Relaxed point defects in TaNi3 (I4/mmm)

Each is one defect in a periodic cell, named by the atoms that it adds and removes. Nearby atoms may have rearranged, and its site needn't be the most stable one. Unless it was free, the lattice is the bulk crystal's, which may come from another functional.

One interstitial C atom (CNi15Ta5), relaxed in r2SCAN with the lattice free:
21
Lattice="5.5933 -1.7967 -3.7162 1.8651 5.3922 -3.7162 1.865 5.3922 3.7162" pbc="T T T"
Ni 5.593 3.583 -5.499
Ni 7.482 5.382 -5.539
Ta 5.622 1.759 -3.703
Ni 3.773 3.541 -3.703
Ni 7.413 3.624 -3.703
Ta 2.042 5.366 -3.703
Ta 5.564 5.407 -3.703
Ni 7.445 7.093 -3.703
Ni 3.704 1.783 -1.868
Ni 1.87 3.583 -1.852
Ni 5.593 3.583 -1.908
Ni 7.482 5.382 -1.868
Ni 3.723 5.379 -1.838
Ni 5.569 7.176 -1.822
Ni 1.864 1.785 0.013
Ta 3.551 3.597 0.013
C 5.593 3.583 0.013
Ni 5.606 5.465 0.013
Ta 3.729 7.177 0.013
Ni 1.87 3.583 1.878
Ni 3.723 5.379 1.864
